Relaxed structures from a DFT study of SiHCl3 adsorbed on Ni/Si-terminated NiSi(111)

They can include metastable forms and reference structures, such as a clean host or a free molecule. Learned potentials proposed many of the starting structures, and made any amorphous part.

A slab (Cl3HNi42Si49), relaxed in rev-vdW-DF2 with the first 51 atoms held:
95
Lattice="12.2077 0 0 -3.6401 9.4845 0 0 0 27.5" pbc="T T F"
Si 10.925 0.632 6
Si 5.643 3.794 6
Si 0.36 6.955 6
Ni 10.224 2.833 6.214
Ni 4.942 5.995 6.214
Ni -0.341 9.156 6.214
Si 5.426 0.475 6.349
Si 0.144 3.637 6.349
Si 7.069 6.798 6.349
Si 1.746 1.488 6.425
Si 8.671 4.65 6.425
Si 3.389 7.811 6.425
Ni 3.874 2.291 6.56
Ni -1.409 5.453 6.56
Ni 5.516 8.614 6.56
Si 8.455 1.331 6.774
Si 3.172 4.492 6.774
Si -2.11 7.654 6.774
Ni 6.365 2.25 7.511
Ni 1.083 5.412 7.511
Ni 8.008 8.573 7.511
Ni -0.119 1.743 7.78
Ni 6.806 4.905 7.78
Ni 1.523 8.066 7.78
Si 9.998 2.662 8.517
Si 4.716 5.824 8.517
Si -0.567 8.985 8.517
Ni 2.372 1.702 8.731
Ni 9.297 4.863 8.731
Ni 4.015 8.025 8.731
Si 6.102 0.357 8.942
Si 4.499 2.505 8.866
Si 0.82 3.518 8.942
Si -0.783 5.667 8.866
Si 7.745 6.68 8.942
Si 6.142 8.828 8.866
Ni 8.229 1.16 9.077
Ni 2.947 4.321 9.077
Ni -2.336 7.483 9.077
Si 0.603 0.2 9.291
Si 7.528 3.361 9.291
Si 2.246 6.522 9.291
Ni 10.721 1.119 10.028
Ni 5.438 4.28 10.028
Ni 0.156 7.441 10.028
Ni 4.236 0.612 10.296
Ni -1.046 3.773 10.296
Ni 5.879 6.934 10.296
Si 2.147 1.531 11.033
Si 9.072 4.692 11.033
Si 3.789 7.854 11.033
Ni 6.724 0.554 11.224
Ni 1.442 3.717 11.227
Ni 8.365 6.879 11.23
Si 8.86 1.344 11.413
Si 3.579 4.505 11.415
Si -1.705 7.666 11.414
Si 5.171 2.365 11.488
Si -0.112 5.526 11.49
Si 6.813 8.691 11.486
Ni 0.382 0.004 11.573
Ni 7.306 3.166 11.572
Ni 2.022 6.326 11.569
Si -0.318 2.225 11.795
Si 6.608 5.385 11.793
Si 1.325 8.548 11.796
Ni 9.765 3.139 12.543
Ni -0.8 9.461 12.542
Ni 4.476 6.302 12.553
Ni 3.284 2.616 12.855
Ni -1.995 5.776 12.858
Ni 4.927 8.942 12.859
Si 6.554 0.297 13.631
Si 1.271 3.458 13.634
Si 8.204 6.61 13.639
Ni 5.718 2.53 13.714
Ni 0.432 5.691 13.722
Ni 7.368 8.852 13.714
Si 0.934 0.047 13.937
Si 7.854 3.201 13.934
Si 2.564 6.364 13.928
Si 9.497 1.245 14.032
Ni -0.5 1.867 13.988
Si 4.212 4.401 14.032
Ni 6.423 5.026 13.986
Si -1.07 7.57 14.032
Ni 1.141 8.192 13.992
Si 4.195 0.914 14.235
Si -1.087 4.07 14.239
Si 5.855 7.234 14.207
H 1.504 8.318 16.99
Cl 7.307 0.758 17.17
Cl 4.042 6.931 17.221
Si 2.782 8.477 17.715
Cl 2.471 8.469 19.734

A slab (Cl3HNi42Si49), relaxed in rev-vdW-DF2 with the first 51 atoms held:
95
Lattice="12.2077 0 0 -3.6401 9.4845 0 0 0 27.5" pbc="T T F"
Si 10.925 0.632 6
Si 5.643 3.794 6
Si 0.36 6.955 6
Ni 10.224 2.833 6.214
Ni 4.942 5.995 6.214
Ni -0.341 9.156 6.214
Si 5.426 0.475 6.349
Si 0.144 3.637 6.349
Si 7.069 6.798 6.349
Si 1.746 1.488 6.425
Si 8.671 4.65 6.425
Si 3.389 7.811 6.425
Ni 3.874 2.291 6.56
Ni -1.409 5.453 6.56
Ni 5.516 8.614 6.56
Si 8.455 1.331 6.774
Si 3.172 4.492 6.774
Si -2.11 7.654 6.774
Ni 6.365 2.25 7.511
Ni 1.083 5.412 7.511
Ni 8.008 8.573 7.511
Ni -0.119 1.743 7.78
Ni 6.806 4.905 7.78
Ni 1.523 8.066 7.78
Si 9.998 2.662 8.517
Si 4.716 5.824 8.517
Si -0.567 8.985 8.517
Ni 2.372 1.702 8.731
Ni 9.297 4.863 8.731
Ni 4.015 8.025 8.731
Si 6.102 0.357 8.942
Si 4.499 2.505 8.866
Si 0.82 3.518 8.942
Si -0.783 5.667 8.866
Si 7.745 6.68 8.942
Si 6.142 8.828 8.866
Ni 8.229 1.16 9.077
Ni 2.947 4.321 9.077
Ni -2.336 7.483 9.077
Si 0.603 0.2 9.291
Si 7.528 3.361 9.291
Si 2.246 6.522 9.291
Ni 10.721 1.119 10.028
Ni 5.438 4.28 10.028
Ni 0.156 7.441 10.028
Ni 4.236 0.612 10.296
Ni -1.046 3.773 10.296
Ni 5.879 6.934 10.296
Si 2.147 1.531 11.033
Si 9.072 4.692 11.033
Si 3.789 7.854 11.033
Ni 6.723 0.556 11.23
Ni 1.441 3.715 11.224
Ni 8.367 6.878 11.227
Si 8.86 1.342 11.414
Si 3.577 4.505 11.413
Si -1.703 7.667 11.415
Si 5.17 2.368 11.486
Si -0.111 5.526 11.488
Si 6.813 8.687 11.49
Ni 0.38 0.003 11.569
Ni 7.307 3.166 11.573
Ni 2.024 6.327 11.573
Si -0.318 2.224 11.796
Si 6.607 5.386 11.795
Si 1.325 8.547 11.793
Ni 9.765 3.138 12.542
Ni 4.482 6.3 12.544
Ni -0.806 9.463 12.553
Ni 3.285 2.619 12.859
Ni -1.999 5.776 12.855
Ni 4.929 8.938 12.858
Si 6.56 0.287 13.638
Si 1.272 3.457 13.632
Si 8.196 6.619 13.634
Ni 5.725 2.529 13.715
Ni 0.436 5.69 13.715
Ni 7.357 8.852 13.722
Si 0.922 0.04 13.925
Si 7.859 3.208 13.937
Si 2.571 6.362 13.935
Si 9.495 1.246 14.032
Ni -0.502 1.868 13.991
Si 4.214 4.406 14.033
Ni 6.425 5.028 13.988
Si -1.07 7.561 14.03
Ni 1.141 8.187 13.985
Si 4.212 0.911 14.21
Si -1.087 4.074 14.235
Si 5.838 7.231 14.239
H -0.173 1.938 16.969
Cl 2.331 0.496 17.233
Cl 2.03 3.814 17.167
Si 1.1 2.07 17.709
Cl 0.765 2.074 19.724

A slab (Cl3HNi42Si49), relaxed in rev-vdW-DF2 with the first 51 atoms held:
95
Lattice="12.2077 0 0 -3.6401 9.4845 0 0 0 27.5" pbc="T T F"
Si 10.925 0.632 6
Si 5.643 3.794 6
Si 0.36 6.955 6
Ni 10.224 2.833 6.214
Ni 4.942 5.995 6.214
Ni -0.341 9.156 6.214
Si 5.426 0.475 6.349
Si 0.144 3.637 6.349
Si 7.069 6.798 6.349
Si 1.746 1.488 6.425
Si 8.671 4.65 6.425
Si 3.389 7.811 6.425
Ni 3.874 2.291 6.56
Ni -1.409 5.453 6.56
Ni 5.516 8.614 6.56
Si 8.455 1.331 6.774
Si 3.172 4.492 6.774
Si -2.11 7.654 6.774
Ni 6.365 2.25 7.511
Ni 1.083 5.412 7.511
Ni 8.008 8.573 7.511
Ni -0.119 1.743 7.78
Ni 6.806 4.905 7.78
Ni 1.523 8.066 7.78
Si 9.998 2.662 8.517
Si 4.716 5.824 8.517
Si -0.567 8.985 8.517
Ni 2.372 1.702 8.731
Ni 9.297 4.863 8.731
Ni 4.015 8.025 8.731
Si 6.102 0.357 8.942
Si 4.499 2.505 8.866
Si 0.82 3.518 8.942
Si -0.783 5.667 8.866
Si 7.745 6.68 8.942
Si 6.142 8.828 8.866
Ni 8.229 1.16 9.077
Ni 2.947 4.321 9.077
Ni -2.336 7.483 9.077
Si 0.603 0.2 9.291
Si 7.528 3.361 9.291
Si 2.246 6.522 9.291
Ni 10.721 1.119 10.028
Ni 5.438 4.28 10.028
Ni 0.156 7.441 10.028
Ni 4.236 0.612 10.296
Ni -1.046 3.773 10.296
Ni 5.879 6.934 10.296
Si 2.147 1.531 11.033
Si 9.072 4.692 11.033
Si 3.789 7.854 11.033
Ni 6.724 0.555 11.227
Ni 1.44 3.718 11.23
Ni 8.366 6.877 11.224
Si 8.862 1.344 11.415
Si 3.578 4.504 11.414
Si -1.705 7.667 11.413
Si 5.171 2.364 11.49
Si -0.112 5.529 11.486
Si 6.814 8.688 11.488
Ni 0.381 0.004 11.572
Ni 7.305 3.164 11.569
Ni 2.024 6.327 11.573
Si -0.317 2.224 11.793
Si 6.608 5.386 11.795
Si 1.324 8.548 11.795
Ni 4.483 6.3 12.542
Ni -0.8 9.461 12.544
Ni 9.759 3.14 12.553
Ni 3.287 2.615 12.858
Ni -1.998 5.78 12.859
Ni 4.926 8.938 12.855
Si 6.554 0.296 13.634
Si 1.278 3.448 13.638
Si 8.197 6.619 13.632
Ni 5.715 2.529 13.722
Ni 0.442 5.69 13.715
Ni 7.361 8.852 13.715
Si 0.929 0.039 13.935
Si 7.846 3.201 13.926
Si 2.576 6.37 13.937
Si 9.495 1.238 14.03
Ni -0.502 1.864 13.985
Si 4.212 4.408 14.032
Ni 6.423 5.03 13.991
Si -1.069 7.567 14.033
Ni 1.143 8.19 13.988
Si 4.196 0.908 14.239
Si -1.071 4.073 14.21
Si 5.838 7.236 14.235
H 6.753 5.102 16.969
Cl 9.255 3.656 17.23
Cl 8.959 6.975 17.166
Si 8.027 5.232 17.707
Cl 7.695 5.234 19.723
